Relaxed point defects in Al2Te2Se (Cmc21)

Each is one defect in a periodic cell, named by the atoms that it adds and removes. Nearby atoms may have rearranged, and its site needn't be the most stable one. Unless it was free, the lattice is the bulk crystal's, which may come from another functional.

Zn in place of one Al atom (Al19Se10Te20Zn, charge +1), relaxed in r2SCAN+rVV10:
50
Lattice="8.2543 0 -6.7259 6.1907 10.6564 0 6.1907 -10.6564 6.7259" pbc="T T T"
Te 10.347 -2.467 -4.411
Se 9.108 1.043 -4.435
Se 11.587 1.048 -4.42
Te 12.498 8.568 -4.429
Te 14.357 4.483 -4.166
Te 10.352 4.686 -4.155
Al 16.512 5.803 -3.391
Al 8.291 6.131 -3.441
Al 12.412 6.139 -3.446
Al 10.347 9.778 -3.299
Al 8.441 -1.076 -3.193
Al 12.271 -1.09 -3.203
Se 4.137 -1.249 -0.98
Te 6.157 2.187 -0.977
Te 10.294 2.209 -1.013
Te 14.458 2.182 -1.015
Se 8.284 -1.193 -0.886
Se 12.309 -1.195 -0.895
Se 16.499 -1.208 -0.914
Te 18.658 2.186 -0.94
Te 10.301 -4.607 -0.776
Te 14.395 -4.477 -0.802
Te 8.221 6.113 -0.784
Te 12.374 6.138 -0.781
Al 3.963 0.904 -0.159
Al 12.435 -6.022 -0.054
Zn 16.484 -5.95 -0.083
Al 6.12 4.648 -0.106
Al 10.3 4.636 -0.101
Al 14.409 4.595 -0.06
Al 8.245 0.92 0.149
Al 12.373 0.924 0.113
Al 16.551 0.889 0.117
Te 10.301 -2.158 2.291
Te 6.146 -2.129 2.308
Te 14.487 -2.148 2.255
Se 10.538 -9.424 2.432
Se 12.363 1.226 2.43
Se 8.009 1.216 2.467
Te 8.238 -6.003 2.577
Te 12.413 -6.034 2.6
Te 10.371 4.438 2.555
Al 6.122 -4.559 3.305
Al 10.331 -4.538 3.322
Al 12.403 -0.899 3.403
Al 8.262 -0.882 3.498
Te 8.287 -8.309 5.488
Se 12.405 -1.247 5.729
Te 10.311 -4.476 5.939
Al 6.422 -9.761 6.552

Zn in place of one Al atom (Al19Se10Te20Zn, charge +3), relaxed in r2SCAN+rVV10:
50
Lattice="8.2543 0 -6.7259 6.1907 10.6564 0 6.1907 -10.6564 6.7259" pbc="T T T"
Te 10.306 -2.475 -4.379
Se 9.075 1.057 -4.315
Se 11.529 1.075 -4.314
Te 12.462 8.609 -4.323
Te 14.356 4.462 -4.174
Te 10.369 4.665 -4.2
Al 10.2 9.808 -3.515
Al 16.525 5.778 -3.395
Al 8.251 6.044 -3.449
Al 12.436 6.134 -3.439
Al 12.244 -1.107 -3.179
Al 8.453 -1.06 -3.104
Se 3.297 -1.075 -1.103
Te 14.439 2.161 -1.104
Se 7.03 9.538 -1.113
Te 6.091 2.037 -0.951
Te 18.67 2.091 -1.013
Te 10.265 2.169 -1.009
Te 14.347 -4.449 -0.861
Se 12.214 -1.222 -0.875
Se 16.612 -1.227 -0.907
Te 10.331 -4.639 -0.775
Se 8.119 -1.247 -0.813
Te 8.199 5.98 -0.802
Te 12.354 6.098 -0.787
Al 12.431 -6.132 -0.101
Al 16.508 -5.768 -0.11
Al 6.084 4.536 -0.11
Al 10.315 4.57 -0.081
Al 14.425 4.562 -0.11
Zn 14.679 -9.578 -0.029
Al 3.794 1.102 -0.022
Al 12.384 0.924 0.073
Al 16.528 0.911 0.061
Al 8.266 0.868 0.21
Te 14.505 -2.288 2.076
Te 6.132 -2.051 2.283
Se 10.42 -9.368 2.386
Te 10.377 -2.108 2.37
Se 12.497 1.274 2.388
Te 8.257 -5.956 2.53
Se 8.148 1.261 2.508
Te 12.402 -6.121 2.573
Te 10.404 4.436 2.561
Al 6.137 -4.514 3.206
Al 12.582 -0.875 3.211
Al 10.372 -4.543 3.264
Al 8.269 -0.849 3.515
Te 8.244 -8.106 5.498
Te 10.402 -4.385 5.925

Zn in place of one Al atom (Al19Se10Te20Zn, charge +2, atomic moments summing to 0.6 μB), relaxed in r2SCAN+rVV10:
50
Lattice="8.2543 0 -6.7259 6.1907 10.6564 0 6.1907 -10.6564 6.7259" pbc="T T T"
Te 10.336 -2.459 -4.406
Se 9.106 1.059 -4.36
Se 11.565 1.08 -4.36
Te 12.49 8.624 -4.375
Te 14.37 4.49 -4.167
Te 10.369 4.697 -4.191
Al 8.266 6.125 -3.456
Al 12.448 6.172 -3.454
Al 16.536 5.811 -3.396
Al 10.282 9.815 -3.347
Al 12.265 -1.08 -3.21
Al 8.469 -1.037 -3.154
Te 14.434 2.16 -1.054
Se 3.707 -1.174 -1.011
Te 6.118 2.125 -0.98
Te 10.279 2.192 -1.016
Te 18.632 2.196 -0.97
Se 8.192 -1.213 -0.854
Se 12.331 -1.209 -0.901
Se 16.77 -1.181 -0.931
Te 10.313 -4.591 -0.78
Te 14.404 -4.437 -0.833
Te 8.228 6.045 -0.8
Te 12.372 6.124 -0.792
Zn 14.6 -9.693 -0.083
Al 12.427 -6.046 -0.071
Al 16.502 -5.89 -0.122
Al 3.883 0.984 -0.087
Al 6.128 4.588 -0.105
Al 10.323 4.6 -0.086
Al 14.429 4.578 -0.101
Al 12.359 0.92 0.106
Al 16.545 0.93 0.098
Al 8.241 0.908 0.164
Te 14.509 -2.182 2.168
Te 10.333 -2.151 2.279
Te 6.162 -2.08 2.3
Se 10.432 -9.383 2.423
Se 12.354 1.242 2.42
Te 8.253 -6.007 2.545
Se 8.045 1.252 2.472
Te 12.418 -6.065 2.592
Te 10.4 4.444 2.563
Al 6.154 -4.532 3.235
Al 10.342 -4.542 3.27
Al 12.46 -0.896 3.329
Al 8.302 -0.849 3.484
Te 8.237 -8.237 5.503
Se 12.715 -1.227 5.67
Te 10.354 -4.435 5.928

Zn in place of one Al atom (Al39Se20Te40Zn, charge -1), relaxed in r2SCAN+rVV10:
100
Lattice="0 0 13.4518 -10.3179 -10.6564 0 10.3179 -10.6564 0" pbc="T T T"
Al 0.003 -20.42 0.088
Al -6.178 -9.759 0.083
Al -2.053 -9.76 0.079
Al 2.059 -9.76 0.078
Al 6.184 -9.759 0.083
Te -4.129 -12.857 2.298
Te 0.005 -12.857 2.291
Te 4.138 -12.857 2.296
Te -2.057 -2.202 2.294
Te 2.067 -2.202 2.296
Se 0.005 -20.114 2.411
Se -6.18 -9.456 2.407
Se -2.06 -9.464 2.402
Se 2.068 -9.463 2.401
Se 6.189 -9.457 2.406
Te -2.062 -16.774 2.581
Te 2.063 -16.774 2.581
Te -4.131 -6.119 2.579
Te 0 -6.106 2.586
Te 4.13 -6.118 2.577
Al -4.132 -15.249 3.286
Al 0.001 -15.246 3.282
Al 4.133 -15.249 3.286
Al -2.068 -4.591 3.323
Al 2.069 -4.591 3.325
Al 0.004 -0.905 3.45
Al -6.196 -11.554 3.452
Al -2.062 -11.557 3.454
Al 2.071 -11.556 3.452
Al 6.206 -11.555 3.451
Te 0 -8.458 5.637
Te -2.063 -19.113 5.667
Te 2.068 -19.113 5.666
Te -4.113 -8.453 5.669
Te 4.117 -8.453 5.667
Se -2.103 -11.875 5.771
Se 2.103 -11.875 5.769
Se -6.193 -11.843 5.777
Se 6.193 -11.843 5.776
Se 0.001 -1.201 5.776
Te -4.121 -15.204 5.941
Te 0.002 -15.197 5.943
Te 4.125 -15.205 5.941
Te -2.071 -4.523 5.939
Te 2.069 -4.528 5.94
Al -2.067 -16.719 6.64
Al 2.068 -16.719 6.639
Zn -0.008 -6.078 6.632
Al -4.086 -6.043 6.621
Al 4.087 -6.044 6.621
Al 0.004 -20.416 6.809
Al -2.004 -9.752 6.782
Al 2.01 -9.751 6.78
Al -6.163 -9.745 6.809
Al 6.169 -9.744 6.809
Te -4.129 -12.855 9.019
Te 0.005 -12.867 9.02
Te 4.137 -12.857 9.019
Te -2.058 -2.201 9.032
Te 2.065 -2.202 9.029
Se 0.004 -20.108 9.134
Se -6.182 -9.455 9.138
Se -2.059 -9.463 9.121
Se 2.07 -9.463 9.119
Se 6.19 -9.455 9.138
Te -2.068 -16.775 9.304
Te 2.067 -16.777 9.303
Te -4.117 -6.106 9.293
Te -0.001 -6.116 9.305
Te 4.116 -6.106 9.293
Al -4.144 -15.251 9.996
Al 0.001 -15.256 10.004
Al 4.143 -15.253 9.997
Al -2.023 -4.61 10.008
Al 2.023 -4.609 10.006
Al -6.197 -11.556 10.17
Al -2.062 -11.55 10.16
Al 2.071 -11.55 10.159
Al 6.203 -11.556 10.17
Al 0.004 -0.899 10.168
Te -2.063 -19.112 12.392
Te 2.066 -19.113 12.392
Te -4.121 -8.453 12.382
Te 4.125 -8.453 12.381
Te 0.001 -8.45 12.385
Se -6.191 -11.857 12.497
Se -2.067 -11.857 12.485
Se 2.066 -11.857 12.484
Se 6.189 -11.857 12.497
Se 0 -1.2 12.497
Te -4.124 -15.198 12.661
Te 0.004 -15.199 12.667
Te 4.13 -15.198 12.662
Te -2.067 -4.535 12.675
Te 2.073 -4.535 12.673
Al -2.065 -16.718 13.372
Al 2.069 -16.719 13.372
Al -4.119 -6.061 13.376
Al 0.002 -6.052 13.385
Al 4.124 -6.06 13.374
